Relaxed surfaces of Cs2Ga7Te (P63mc)

Miller indices refer to the conventional cell with roughly a = 6.6 Å, c = 30.5 Å. A slab's termination, or an adsorbate's site, needn't be the most stable one. Unless it was free, the lattice is the bulk crystal's, which may come from another functional.

A (11-22) slab (32 Cs, 112 Ga and 16 Te atoms), relaxed in r2SCAN+rVV10 with the first 60 atoms held:
160
Lattice="11.4367 0 0 0 31.0405 0 0 0 30.1629" pbc="T T F"
Cs 1.906 1.223 12.584
Ga 8.754 7.682 12.614
Cs 3.812 16.743 12.584
Ga 8.401 23.203 12.614
Ga 5.718 2.029 12.76
Ga 0 17.549 12.76
Ga 7.963 3.175 13.009
Ga 9.192 18.695 13.009
Ga 0.388 4.774 13.357
Ga 5.33 20.294 13.357
Ga 7.235 5.79 13.579
Ga 9.92 21.311 13.579
Ga 11.084 7.396 13.928
Ga 6.071 22.916 13.928
Ga 1.906 8.445 14.157
Ga 3.812 23.965 14.157
Ga 10.315 2.886 14.336
Ga 6.841 18.406 14.336
Cs 5.718 9.553 14.398
Cs 0 25.073 14.398
Ga 2.665 4.494 14.642
Ga 3.053 20.014 14.642
Te 1.906 10.997 14.712
Te 3.812 26.517 14.712
Cs 9.531 11.574 14.838
Cs 7.624 27.094 14.838
Ga 4.596 2.761 14.908
Ga 4.96 5.511 14.862
Ga 1.122 18.282 14.908
Ga 0.758 21.031 14.862
Ga 8.754 7.11 15.243
Ga 8.401 22.63 15.243
Ga 8.383 4.351 15.299
Ga 8.772 19.871 15.299
Te 5.718 14.249 15.42
Te 0 29.769 15.42
Ga 10.678 5.368 15.521
Cs 1.906 14.518 15.479
Ga 6.477 20.888 15.521
Cs 3.812 30.038 15.479
Cs 7.624 0.521 15.81
Ga 3.035 6.98 15.839
Cs 9.531 16.041 15.81
Ga 2.683 22.5 15.839
Ga 0 1.327 15.986
Ga 5.718 16.847 15.986
Ga 2.244 2.473 16.235
Ga 3.474 17.993 16.235
Ga 6.107 4.071 16.583
Ga 11.049 19.592 16.583
Ga 1.517 5.088 16.805
Ga 4.201 20.608 16.805
Ga 5.366 6.694 17.154
Ga 0.352 22.214 17.154
Ga 7.624 7.742 17.383
Ga 9.531 23.263 17.383
Ga 4.596 2.184 17.562
Cs 0 8.85 17.624
Ga 1.122 17.704 17.562
Cs 5.718 24.37 17.624
Ga 4.697 4.012 8.255
Ga 1.021 19.533 8.255
Ga 2.743 5.82 8.569
Ga 2.975 21.34 8.569
Ga 4.922 6.93 8.698
Ga 0.796 22.45 8.698
Te 11.156 0.228 9.005
Te 5.999 15.748 9.005
Cs 4.998 11.963 9.16
Cs 0.72 27.483 9.16
Cs 7.419 1.574 9.331
Ga 2.908 8.61 9.308
Cs 9.736 17.095 9.331
Ga 2.81 24.13 9.308
Ga 2.34 3.708 9.798
Ga 3.378 19.228 9.798
Ga 0.17 2.523 9.902
Ga 5.548 18.043 9.902
Ga 6.283 5.349 10.006
Ga 10.872 20.869 10.006
Ga 1.28 6.68 10.329
Ga 4.438 22.2 10.329
Ga 5.242 8.197 10.806
Ga 0.476 23.718 10.806
Ga 4.607 3.607 11.101
Ga 1.112 19.127 11.101
Ga 8.341 5.239 11.297
Ga 7.389 9.246 11.34
Cs 0.247 10.495 11.278
Te 8.033 11.671 11.273
Ga 8.814 20.76 11.297
Ga 9.766 24.766 11.34
Cs 5.471 26.015 11.278
Te 9.122 27.191 11.273
Ga 10.655 6.276 11.559
Ga 6.5 21.796 11.559
Ga 10.225 3.539 11.703
Ga 6.931 19.059 11.703
Ga 2.623 5.084 12.022
Ga 3.01 7.77 12.009
Ga 3.096 20.604 12.022
Ga 2.708 23.291 12.009
Ga 4.998 6.032 12.248
Ga 0.721 21.552 12.248
Te 11.377 14.958 12.345
Cs 7.631 15.168 12.322
Te 5.778 30.479 12.345
Cs 9.524 30.689 12.322
Cs 3.854 10.512 17.843
Cs 1.864 26.032 17.843
Ga 8.341 3.814 17.885
Ga 8.814 19.334 17.885
Ga 10.331 2.085 18.119
Ga 10.701 4.754 18.068
Te 7.661 10.291 18.115
Ga 6.824 17.605 18.119
Ga 6.454 20.274 18.068
Te 9.494 25.811 18.115
Ga 3.137 6.265 18.467
Ga 2.582 21.785 18.467
Ga 2.654 3.592 18.66
Ga 3.064 19.112 18.66
Te 0.201 13.645 18.823
Cs 7.796 13.855 18.777
Te 5.518 29.166 18.823
Cs 9.359 29.375 18.777
Ga 6.075 0.68 18.884
Ga 5.07 4.554 18.916
Cs 3.815 15.408 18.869
Ga 11.08 16.2 18.884
Ga 0.649 20.074 18.916
Cs 1.904 30.928 18.869
Ga 8.712 6.192 19.046
Ga 8.443 21.712 19.046
Ga 8.155 1.841 19.605
Ga 9 17.361 19.605
Ga 0.488 3.275 19.843
Ga 5.23 18.795 19.843
Ga 7.195 4.322 20.207
Ga 1.616 7.12 20.24
Ga 9.96 19.842 20.207
Ga 4.102 22.64 20.24
Ga 10.932 5.856 20.417
Ga 6.223 21.377 20.417
Ga 10.45 1.217 20.834
Cs 5.595 7.825 20.792
Ga 6.705 16.737 20.834
Cs 0.123 23.345 20.792
Te 2.039 9.539 21.131
Te 3.68 25.06 21.131
Cs 9.692 9.279 21.249
Cs 7.463 24.799 21.249
Ga 10.054 3.728 21.551
Ga 7.101 19.248 21.551
Ga 8.574 5.861 21.862
Ga 8.581 21.381 21.862
Ga 7.831 2.581 22.177
Cs 1.29 12.978 22.232
Ga 9.324 18.102 22.177
Cs 4.428 28.498 22.232

A (10-10) slab (16 Cs, 56 Ga and 8 Te atoms), relaxed in r2SCAN+rVV10 with the first 30 atoms held:
80
Lattice="6.603 0 0 0 30.3301 0 0 0 28.5931" pbc="T T F"
Cs 3.301 3.408 12.39
Ga 3.301 10.799 12.39
Te 3.301 13.411 12.39
Cs 3.301 17.014 12.39
Cs 3.301 29.166 12.39
Ga 0 8.082 12.78
Ga 1.944 20.57 13.174
Ga 4.659 20.57 13.174
Ga 1.314 23.247 13.538
Ga 5.289 23.247 13.538
Ga 3.301 7.042 13.908
Ga 3.301 24.891 13.944
Te 0 1.574 14.297
Ga 0 4.233 14.297
Cs 0 11.933 14.297
Te 0 16.739 14.297
Ga 0 19.398 14.297
Cs 0 27.098 14.297
Ga 3.301 9.726 14.649
Ga 3.301 22.207 14.685
Ga 1.314 8.082 15.055
Ga 5.289 8.082 15.055
Ga 1.944 5.405 15.419
Ga 4.659 5.405 15.419
Ga 0 23.247 15.813
Cs 3.301 1.849 16.203
Cs 3.301 14.001 16.203
Cs 3.301 18.573 16.203
Ga 3.301 25.964 16.203
Te 3.301 28.576 16.203
Ga 0 7.295 8.209
Cs 3.301 11.643 8.596
Te 3.301 1.731 8.707
Ga 0 10.025 8.824
Ga 3.301 4.198 8.981
Ga 2.072 8.254 9.252
Ga 4.531 8.254 9.252
Ga 1.314 5.557 9.612
Ga 5.289 5.557 9.612
Ga 3.301 23.036 10.119
Cs 0 1.856 10.18
Cs 0 18.725 10.522
Cs 0 13.345 10.74
Te 0 28.549 10.698
Ga 3.301 20.344 10.758
Ga 0 26.076 10.929
Ga 1.227 22.115 11.199
Ga 5.376 22.115 11.199
Ga 1.304 9.754 11.252
Ga 5.299 9.754 11.252
Ga 2.008 24.789 11.541
Ga 4.595 24.789 11.541
Ga 1.999 7.113 11.585
Ga 4.604 7.113 11.585
Ga 0 5.423 12.03
Ga 0 20.588 16.563
Ga 1.999 22.278 17.008
Ga 4.604 22.278 17.008
Ga 2.008 9.623 17.052
Ga 4.595 9.623 17.052
Ga 1.304 24.919 17.341
Ga 5.299 24.919 17.341
Ga 1.227 6.95 17.394
Ga 5.376 6.95 17.394
Ga 0 10.911 17.664
Ga 3.301 5.179 17.835
Te 0 13.384 17.895
Cs 0 28.51 17.853
Cs 0 3.56 18.071
Cs 0 17.021 18.413
Ga 3.301 7.871 18.474
Ga 1.314 20.722 18.981
Ga 5.289 20.722 18.981
Ga 2.072 23.419 19.341
Ga 4.531 23.419 19.341
Ga 3.301 19.363 19.612
Ga 0 25.191 19.769
Te 3.301 16.896 19.886
Cs 3.301 26.808 19.997
Ga 0 22.46 20.384

A (21-30) slab (40 Cs, 140 Ga and 20 Te atoms), relaxed in r2SCAN+rVV10 with the first 74 atoms held:
200
Lattice="17.4698 0 0 0 30.3301 0 0 0 27.1867" pbc="T T F"
Cs 1.248 3.408 11.792
Ga 8.226 9.726 11.765
Ga 1.248 10.799 11.792
Te 1.248 13.411 11.792
Cs 1.248 17.014 11.792
Ga 8.238 22.207 11.799
Ga 11.727 23.247 11.785
Cs 1.248 29.166 11.792
Ga 9.761 5.405 12.048
Ga 2.787 20.57 12.089
Ga 13.957 9.726 12.246
Ga 13.98 22.207 12.219
Ga 3.502 23.247 12.226
Te 4.991 1.574 12.513
Ga 4.991 4.233 12.513
Cs 4.991 11.933 12.513
Te 4.991 16.739 12.513
Ga 4.991 19.398 12.513
Ga 11.965 20.57 12.472
Cs 4.991 27.098 12.513
Ga 15.487 5.405 12.553
Ga 13.472 7.042 12.806
Ga 6.481 8.082 12.799
Ga 13.496 24.891 12.779
Ga 7.195 5.405 12.937
Ga 0.221 20.57 12.977
Cs 8.735 1.849 13.233
Ga 1.745 7.042 13.227
Ga 15.725 8.082 13.241
Cs 8.735 14.001 13.233
Cs 8.735 18.573 13.233
Ga 8.735 25.964 13.233
Te 8.735 28.576 13.233
Ga 1.756 24.891 13.26
Ga 10.261 9.726 13.527
Ga 10.226 22.207 13.52
Ga 17.215 23.247 13.527
Ga 10.988 7.042 13.667
Ga 3.998 8.082 13.659
Ga 10.953 24.891 13.66
Ga 1.987 9.726 13.926
Ga 5.488 23.247 13.946
Cs 12.478 3.408 13.954
Ga 12.478 10.799 13.954
Te 12.478 13.411 13.954
Cs 12.478 17.014 13.954
Ga 1.999 22.207 13.96
Cs 12.478 29.166 13.954
Ga 3.522 5.405 14.209
Ga 14.018 20.57 14.25
Ga 7.718 9.726 14.408
Ga 7.741 22.207 14.381
Ga 14.732 23.247 14.387
Ga 5.726 20.57 14.633
Te 16.222 1.574 14.674
Ga 16.222 4.233 14.674
Ga 9.248 5.405 14.715
Cs 16.222 11.933 14.674
Te 16.222 16.739 14.674
Ga 16.222 19.398 14.674
Cs 16.222 27.098 14.674
Ga 7.256 24.891 14.94
Ga 7.233 7.042 14.967
Ga 0.242 8.082 14.961
Ga 0.956 5.405 15.098
Ga 11.452 20.57 15.139
Cs 2.496 1.849 15.394
Ga 12.975 7.042 15.388
Ga 9.486 8.082 15.402
Cs 2.496 14.001 15.394
Cs 2.496 18.573 15.394
Ga 12.987 24.891 15.422
Ga 2.496 25.964 15.394
Te 2.496 28.576 15.394
Ga 12.432 8.679 7.922
Te 0.229 1.651 8.386
Cs 17.389 11.606 8.415
Ga 14.182 6.9 8.489
Ga 8.747 25.435 8.495
Ga 0.257 4.15 8.593
Cs 3.834 1.889 8.683
Ga 2.32 5.571 8.715
Ga 1.295 7.993 8.685
Ga 8.642 8.571 8.901
Cs 4.091 13.267 9.029
Te 3.878 28.524 9.028
Cs 3.883 18.741 9.057
Ga 8.798 22.837 9.147
Ga 10.537 6.73 9.163
Ga 16.341 8.144 9.187
Ga 5.111 9.729 9.238
Ga 6.273 24.659 9.19
Ga 5.091 22.346 9.283
Ga 15.502 23.485 9.274
Ga 4.122 26.014 9.251
Cs 7.683 3.75 9.384
Ga 6.031 7.272 9.371
Cs 8.037 16.88 9.377
Ga 11.432 21.798 9.443
Ga 0.475 23.15 9.351
Ga 14.358 9.798 9.544
Te 7.752 13.298 9.531
Cs 14.549 19.566 9.453
Ga 10.893 24.357 9.529
Ga 7.326 10.745 9.644
Cs 7.501 28.766 9.618
Ga 15.989 5.505 9.803
Ga 13.354 24.714 9.794
Ga 8.692 20.444 9.948
Ga 2.705 9.741 9.966
Ga 2.693 22.107 9.964
Te 10.873 1.797 10.131
Cs 11.497 28.027 10.146
Cs 11.185 11.745 10.242
Te 11.678 16.971 10.211
Ga 0.671 20.396 10.226
Ga 4.372 5.428 10.258
Cs 14.642 1.86 10.406
Ga 11.337 4.37 10.408
Ga 10.94 19.449 10.463
Ga 2.263 24.818 10.517
Ga 12.738 8.002 10.578
Ga 13.546 5.463 10.718
Ga 2.37 7.09 10.776
Ga 6.351 20.636 10.835
Ga 8.038 7.044 11.016
Ga 8.22 24.76 11.127
Ga 4.512 8.204 11.181
Ga 15.077 26.049 11.185
Te 15.01 28.614 11.278
Ga 17.297 7.119 11.395
Ga 16.446 9.716 11.365
Ga 16.392 22.114 11.38
Ga 6.007 23.298 11.439
Ga 17.224 24.794 11.419
Ga 10.344 8.138 11.465
Cs 14.965 14.638 11.548
Cs 6.249 29.803 15.639
Ga 15.206 8.133 15.747
Ga 10.869 23.303 15.722
Ga 4.821 6.949 15.807
Ga 3.99 9.629 15.768
Ga 3.917 22.284 15.791
Ga 4.768 24.881 15.821
Te 6.203 13.448 15.909
Ga 6.136 10.884 16.001
Ga 16.702 23.369 16.005
Ga 12.994 9.594 16.06
Ga 13.176 22.209 16.171
Ga 14.863 5.471 16.352
Ga 1.373 22.255 16.41
Ga 7.667 20.628 16.469
Ga 8.475 23.167 16.608
Ga 10.274 4.284 16.724
Ga 1.48 9.653 16.67
Cs 6.571 17.025 16.781
Ga 9.876 19.536 16.779
Ga 16.841 20.593 16.929
Cs 10.028 26.91 16.944
Te 9.535 1.806 16.976
Ga 3.072 5.231 16.961
Cs 9.716 12.862 17.041
Te 10.34 16.962 17.056
Ga 12.521 5.279 17.239
Ga 1.05 6.942 17.222
Ga 1.039 24.906 17.22
Ga 7.86 9.549 17.393
Ga 5.224 20.67 17.383
Ga 13.888 25.91 17.543
Cs 13.713 13.601 17.569
Ga 6.855 24.963 17.643
Cs 6.665 4.401 17.733
Ga 9.781 6.633 17.744
Ga 10.32 9.192 17.658
Te 13.461 28.463 17.656
Cs 13.176 1.715 17.809
Ga 3.268 7.984 17.836
Cs 13.53 18.915 17.803
Ga 15.182 22.437 17.815
Ga 16.122 7.181 17.904
Ga 5.711 8.32 17.912
Ga 17.091 10.849 17.936
Ga 16.102 24.894 17.948
Ga 12.415 7.671 18.039
Ga 14.94 9.494 17.997
Ga 10.676 21.895 18.024
Ga 4.873 23.309 18
Cs 17.33 3.576 18.13
Te 17.335 13.359 18.159
Cs 17.122 28.432 18.157
Ga 12.572 23.736 18.285
Cs 17.38 17.054 18.504
Ga 1.424 20.736 18.472
Ga 2.449 23.158 18.502
Ga 3.487 19.315 18.594
Ga 12.467 10.27 18.691
Ga 7.031 22.065 18.698
Te 3.514 16.816 18.801
Cs 3.825 26.771 18.772
Ga 8.781 23.844 19.264

A (20-21) slab (32 Cs, 112 Ga and 16 Te atoms), relaxed in r2SCAN+rVV10 with the first 66 atoms held:
160
Lattice="6.603 0 0 3.3015 60.9291 0 0 0 30.1617" pbc="T T F"
Ga 6.603 49.509 12.709
Ga 1.987 21.859 12.78
Ga 4.616 21.859 12.78
Ga 6.603 10.393 12.851
Ga 3.301 55.01 12.874
Ga 3.301 7.652 12.984
Cs 3.301 31.858 12.96
Te 6.603 12.994 13.096
Cs 6.603 16.581 13.434
Ga 1.346 24.496 13.4
Ga 5.257 24.496 13.4
Ga 3.301 52.268 13.359
Cs 6.603 57.174 13.432
Te 3.301 1.03 13.883
Ga 6.603 6.51 14.01
Ga 3.301 3.678 14.133
Cs 3.301 43.957 14.101
Ga 1.358 20.048 14.549
Ga 5.245 20.048 14.549
Ga 4.647 39.627 14.473
Ga 8.559 39.627 14.473
Cs 3.301 48.508 14.53
Cs 6.603 28.68 14.575
Ga 5.288 36.92 14.59
Ga 7.918 36.92 14.59
Ga 6.603 53.199 14.581
Cs 3.301 11.343 14.855
Ga 3.301 35.252 14.855
Ga 6.603 9.113 14.999
Cs 6.603 33.231 15.004
Ga 6.603 50.465 15.054
Ga 1.988 7.439 15.249
Ga 4.615 7.439 15.249
Ga 1.988 22.679 15.162
Ga 4.615 22.679 15.162
Ga 3.301 55.867 15.223
Te 3.301 16.128 15.306
Ga 1.358 4.74 15.36
Ga 5.245 4.74 15.36
Te 3.301 58.467 15.468
Ga 3.301 18.776 15.556
Ga 4.616 52.055 15.626
Ga 8.59 52.055 15.626
Ga 6.603 24.277 15.721
Ga 6.603 40.59 15.698
Cs 6.603 1.125 15.807
Ga 3.301 37.848 15.83
Te 6.603 43.19 15.943
Ga 6.603 21.536 16.206
Ga 5.257 54.692 16.247
Ga 7.949 54.692 16.247
Cs 3.301 26.441 16.279
Cs 6.603 46.777 16.281
Te 3.301 31.226 16.73
Cs 6.603 13.224 16.947
Ga 6.603 36.707 16.856
Ga 3.301 33.874 16.979
Ga 1.346 8.894 17.319
Ga 5.257 8.894 17.319
Ga 1.987 6.187 17.436
Ga 4.616 6.187 17.436
Cs 6.603 17.775 17.376
Ga 3.301 22.466 17.427
Ga 5.245 50.245 17.395
Ga 7.961 50.245 17.395
Cs 6.603 58.876 17.422
Ga 3.301 7.239 8.371
Te 6.603 1.608 8.518
Cs 6.603 49.157 8.791
Ga 6.603 4.06 8.946
Ga 3.301 53.513 8.861
Ga 3.301 9.915 9.205
Cs 6.603 11.556 9.152
Ga 3.301 50.745 9.227
Ga 1.23 8.118 9.482
Ga 5.373 8.118 9.482
Ga 1.985 5.39 9.623
Ga 4.617 5.39 9.623
Te 6.603 58.889 9.72
Ga 5.369 52.441 9.841
Ga 7.837 52.441 9.841
Cs 3.301 1.677 9.94
Ga 6.603 56.421 9.952
Ga 4.603 55.081 10.476
Ga 8.603 55.081 10.476
Cs 3.301 47.314 10.689
Ga 3.301 37.562 11.224
Cs 3.301 59.256 11.303
Cs 3.301 13.066 11.437
Te 6.603 31.872 11.36
Ga 1.995 9.448 11.609
Ga 4.608 9.448 11.609
Ga 1.299 6.787 11.71
Ga 5.304 6.787 11.71
Cs 3.301 18.619 11.659
Ga 6.603 34.335 11.711
Ga 4.613 50.732 11.682
Ga 8.593 50.732 11.682
Ga 6.603 22.993 11.752
Ga 3.301 5.072 12.002
Ga 6.603 20.147 12.109
Ga 3.301 40.21 12.16
Cs 6.603 41.96 12.163
Cs 6.603 2.945 12.343
Ga 5.3 53.337 12.273
Ga 7.906 53.337 12.273
Ga 2.005 35.634 12.426
Ga 4.598 35.634 12.426
Ga 5.383 38.335 12.363
Ga 7.823 38.335 12.363
Te 6.603 46.776 12.394
Te 3.301 28.307 12.776
Ga 3.301 25.847 12.864
Cs 3.301 41.614 17.461
Ga 6.603 4.381 17.777
Ga 3.301 19.757 17.923
Ga 6.603 39.299 17.851
Te 3.301 46.26 17.946
Ga 3.301 48.789 17.931
Cs 3.301 2.849 17.955
Ga 3.301 10.139 18.098
Ga 6.603 25.129 18.1
Ga 4.6 37.572 18.131
Ga 8.606 37.572 18.131
Ga 4.537 52.917 18.07
Ga 8.669 52.917 18.07
Ga 5.29 34.902 18.222
Ga 7.916 34.902 18.222
Cs 6.603 31.346 18.449
Ga 1.299 21.395 18.532
Ga 5.304 21.395 18.532
Te 6.603 27.77 18.478
Te 3.301 12.549 18.626
Ga 6.603 7.11 18.668
Ga 6.603 54.651 18.672
Ga 6.603 51.804 19.004
Ga 2.002 23.985 19.123
Ga 4.601 23.985 19.123
Cs 3.301 56.23 19.06
Cs 3.301 16.092 19.447
Cs 6.603 44.06 19.877
Cs 3.301 27.505 20.035
Ga 5.297 38.997 20.201
Ga 7.909 38.997 20.201
Ga 1.984 19.653 20.34
Ga 4.619 19.653 20.34
Ga 2.077 36.223 20.35
Ga 4.526 36.223 20.35
Cs 3.301 32.754 20.617
Ga 6.603 34.439 20.623
Ga 6.603 18.234 20.839
Te 6.603 15.753 20.88
Ga 3.301 40.29 20.862
Ga 1.229 22.3 20.968
Ga 5.374 22.3 20.968
Te 3.301 42.743 21.2
Ga 6.603 37.118 21.413
Ga 3.301 24.011 21.575
Ga 3.301 21.242 21.899
Cs 6.603 25.61 21.957

A (10-12) slab (24 Cs, 84 Ga and 12 Te atoms), relaxed in r2SCAN+rVV10 with the first 78 atoms held:
120
Lattice="6.603 0 0 0 32.4147 0 0 0 36.0866" pbc="T T F"
Ga 3.301 3.832 12.792
Ga 1.315 5.512 12.976
Ga 5.288 5.512 12.976
Ga 0 25.639 13.228
Te 0 15.662 13.541
Te 3.301 31.87 13.541
Ga 1.956 8.154 13.577
Ga 4.647 8.154 13.577
Ga 1.944 19.644 13.842
Ga 4.659 19.644 13.842
Ga 1.956 24.237 13.906
Ga 4.647 24.237 13.906
Te 0 28.083 14.15
Ga 3.301 6.08 14.418
Cs 3.301 12.428 14.358
Ga 3.301 1.943 14.479
Ga 0 18.15 14.479
Ga 0 8.759 15.012
Ga 0 4.708 15.107
Ga 1.314 22.02 15.127
Ga 5.289 22.02 15.127
Cs 0 31.454 15.421
Ga 3.301 20.642 15.833
Ga 1.358 2.644 15.942
Ga 5.245 2.644 15.942
Te 0 11.203 15.933
Cs 3.301 16.706 15.971
Ga 3.301 23.414 16.087
Cs 3.301 27.963 16.142
Ga 1.988 5.277 16.547
Ga 4.615 5.277 16.547
Ga 0 6.958 16.747
Ga 0 18.456 16.993
Cs 3.301 9.148 17.195
Cs 0 14.575 17.205
Cs 0 25.355 17.195
Ga 0 21.217 17.256
Cs 3.301 32.241 17.755
Ga 1.987 19.838 17.963
Ga 4.616 19.838 17.963
Ga 0 1.815 18.143
Ga 1.987 3.494 18.327
Ga 4.616 3.494 18.327
Ga 3.301 23.622 18.579
Ga 1.346 6.136 18.927
Ga 5.257 6.136 18.927
Te 3.301 13.645 18.891
Te 0 29.852 18.891
Ga 1.358 17.626 19.193
Ga 5.245 17.626 19.193
Ga 1.346 22.219 19.257
Ga 5.257 22.219 19.257
Te 3.301 26.066 19.501
Cs 0 10.411 19.709
Ga 0 4.063 19.768
Ga 3.301 16.133 19.829
Ga 0 32.34 19.829
Ga 3.301 6.742 20.362
Ga 3.301 2.691 20.457
Ga 1.988 20.002 20.478
Ga 4.615 20.002 20.478
Cs 3.301 29.437 20.772
Ga 0 18.624 21.184
Ga 1.944 0.627 21.293
Ga 4.659 0.627 21.293
Te 3.301 9.186 21.284
Cs 0 14.688 21.322
Ga 0 21.397 21.438
Cs 0 25.946 21.492
Ga 1.314 3.26 21.897
Ga 5.289 3.26 21.897
Ga 3.301 4.941 22.097
Ga 3.301 16.438 22.343
Cs 0 7.13 22.546
Cs 3.301 23.337 22.546
Cs 3.301 12.557 22.555
Ga 3.301 19.199 22.607
Cs 0 30.223 23.105
Te 0 1.534 8.404
Ga 0 3.727 9.554
Cs 3.301 0.817 9.86
Ga 3.301 6.928 9.988
Ga 1.992 4.762 10.584
Ga 4.611 4.762 10.584
Cs 0 18.937 10.595
Ga 1.214 7.45 11.201
Ga 5.389 7.45 11.201
Ga 3.301 9.309 11.475
Ga 3.301 20.299 11.491
Cs 0 10.971 11.965
Cs 3.301 16.634 11.995
Ga 3.301 23.004 12.059
Cs 0 1.56 12.5
Ga 1.22 21.779 12.532
Ga 5.383 21.779 12.532
Ga 1.309 17.83 23.369
Ga 5.294 17.83 23.369
Ga 3.301 31.944 23.467
Ga 1.214 1.339 23.675
Ga 5.389 1.339 23.675
Ga 0 21.6 23.962
Te 0 11.712 24.086
Ga 1.982 4.057 24.299
Ga 4.621 4.057 24.299
Ga 1.977 20.152 24.627
Ga 4.626 20.152 24.627
Ga 0 14.19 24.703
Ga 2.013 15.681 24.681
Ga 4.59 15.681 24.681
Ga 3.301 1.913 24.856
Te 0 24.147 24.865
Ga 0 5.085 25.369
Cs 3.301 9.124 25.397
Ga 1.26 17.94 25.964
Ga 5.343 17.94 25.964
Te 0 7.325 26.411
Cs 3.301 23.288 26.458
Ga 3.301 16.55 26.889
Ga 3.301 19.453 26.921
Cs 0 20.826 27.816

A (11-24) slab (32 Cs, 112 Ga and 16 Te atoms), relaxed in r2SCAN+rVV10 with the first 64 atoms held:
160
Lattice="11.4367 0 0 0 33.0804 0 0 0 30.4222" pbc="T T F"
Ga 7.963 1.002 12.747
Ga 3.474 17.542 12.747
Te 7.624 9.66 12.915
Te 3.812 26.2 12.915
Ga 8.754 5.5 13.238
Cs 3.812 10.201 13.151
Ga 2.683 22.041 13.238
Cs 7.624 26.742 13.151
Ga 0.388 2.502 13.4
Ga 11.049 19.042 13.4
Ga 7.235 3.456 13.815
Ga 4.201 19.997 13.815
Ga 10.315 0.46 13.992
Ga 1.122 17 13.992
Te 0 12.711 14.244
Te 0 29.251 14.244
Cs 7.624 12.963 14.354
Cs 3.812 29.504 14.354
Ga 4.596 0.226 14.529
Ga 11.084 4.963 14.471
Ga 6.841 16.766 14.529
Ga 0.352 21.503 14.471
Ga 2.665 1.977 14.605
Ga 8.772 18.518 14.605
Ga 1.906 5.947 14.9
Ga 9.531 22.487 14.9
Ga 4.96 2.932 15.02
Cs 3.812 14.393 14.976
Ga 6.477 19.472 15.02
Cs 7.624 30.933 14.976
Ga 8.383 1.709 15.222
Ga 3.053 18.249 15.222
Ga 0 15.149 15.306
Ga 0 31.689 15.306
Cs 5.718 6.987 15.352
Cs 5.718 23.527 15.352
Ga 10.678 2.663 15.638
Ga 0.758 19.203 15.638
Ga 8.754 4.426 15.705
Ga 2.683 20.966 15.705
Ga 9.192 16.224 15.774
Ga 2.244 32.764 15.774
Te 1.906 8.342 15.942
Te 9.531 24.882 15.942
Cs 9.531 8.883 16.178
Cs 1.906 25.424 16.178
Ga 3.035 4.182 16.265
Ga 8.401 20.723 16.265
Ga 6.107 1.184 16.427
Ga 5.33 17.724 16.427
Ga 1.517 2.138 16.842
Ga 9.92 18.679 16.842
Ga 6.841 15.682 17.019
Ga 4.596 32.222 17.019
Te 5.718 11.393 17.271
Te 5.718 27.933 17.271
Cs 1.906 11.645 17.381
Cs 9.531 28.186 17.381
Ga 5.366 3.645 17.498
Ga 6.071 20.185 17.498
Ga 8.383 0.66 17.632
Ga 1.122 15.448 17.556
Ga 3.053 17.2 17.632
Ga 10.315 31.989 17.556
Te 0.304 15.504 8.201
Te 11.133 32.044 8.201
Ga 4.645 2.744 8.263
Ga 6.792 19.284 8.263
Cs 7.409 0.177 8.768
Ga 2.579 4.383 8.798
Cs 4.028 16.717 8.768
Ga 8.858 20.923 8.798
Ga 4.728 5.427 9.321
Ga 6.708 21.967 9.321
Ga 0.161 0.933 9.618
Ga 11.276 17.473 9.618
Ga 2.33 2.103 9.763
Ga 9.107 18.643 9.763
Ga 2.849 7.105 10.238
Ga 8.588 23.646 10.238
Ga 6.237 3.715 10.26
Ga 5.199 20.256 10.26
Ga 1.277 4.952 10.796
Ga 10.16 21.492 10.796
Ga 4.615 1.756 10.995
Ga 6.822 18.296 10.995
Cs 1.814 14.231 11.321
Cs 9.623 30.771 11.321
Te 5.519 13.962 11.448
Te 5.918 30.502 11.448
Ga 8.328 3.352 11.464
Ga 3.109 19.893 11.464
Ga 10.223 1.608 11.55
Ga 5.205 6.33 11.562
Cs 9.186 15.32 11.637
Ga 1.214 18.148 11.55
Ga 6.232 22.87 11.562
Cs 2.251 31.86 11.637
Ga 10.65 4.31 11.922
Ga 0.787 20.85 11.922
Ga 2.605 3.048 12.162
Ga 8.832 19.588 12.162
Ga 7.317 7.245 12.304
Cs 11.27 8.267 12.334
Ga 5.67 16.432 12.319
Ga 4.12 23.785 12.304
Cs 0.167 24.807 12.334
Ga 5.767 32.972 12.319
Ga 4.968 3.934 12.585
Ga 6.469 20.475 12.585
Ga 2.987 5.694 12.664
Ga 8.449 22.234 12.664
Cs 9.456 13.216 17.939
Cs 1.981 29.757 17.939
Ga 10.732 1.543 18.027
Ga 7.65 4.626 17.983
Ga 5.376 13.911 18.004
Ga 0.705 18.083 18.027
Ga 3.787 21.167 17.983
Ga 6.061 30.451 18.004
Cs 11.29 5.618 18.154
Cs 0.146 22.159 18.154
Ga 2.598 0.297 18.385
Ga 8.839 16.837 18.385
Ga 3.122 2.964 18.712
Ga 8.315 19.505 18.712
Ga 5.021 1.195 18.79
Cs 3.879 6.877 18.78
Ga 6.415 17.735 18.79
Cs 7.558 23.418 18.78
Ga 3.308 14.915 18.923
Ga 8.129 31.456 18.923
Te 7.701 7.056 19.204
Te 3.736 23.596 19.204
Ga 8.758 2.786 19.277
Ga 2.679 19.327 19.277
Ga 10.986 16.305 19.577
Ga 0.451 32.845 19.577
Ga 7.182 0.803 19.95
Ga 4.254 17.343 19.95
Ga 0.92 14.073 20.014
Ga 10.517 30.613 20.014
Ga 1.576 3.585 20.547
Ga 9.86 20.126 20.547
Ga 10.974 2.152 20.552
Ga 0.462 18.692 20.552
Cs 6.309 10.135 20.666
Cs 5.128 26.676 20.666
Ga 2.357 15.982 21.057
Ga 9.08 32.522 21.057
Cs 5.575 3.974 21.375
Cs 5.862 20.514 21.375
Te 2.04 5.776 21.797
Te 9.397 22.316 21.797
Ga 8.676 1.884 21.955
Ga 2.761 18.424 21.955
Ga 11.308 0.039 22.203
Cs 9.826 5.339 22.17
Ga 0.129 16.579 22.203
Cs 1.61 21.88 22.17
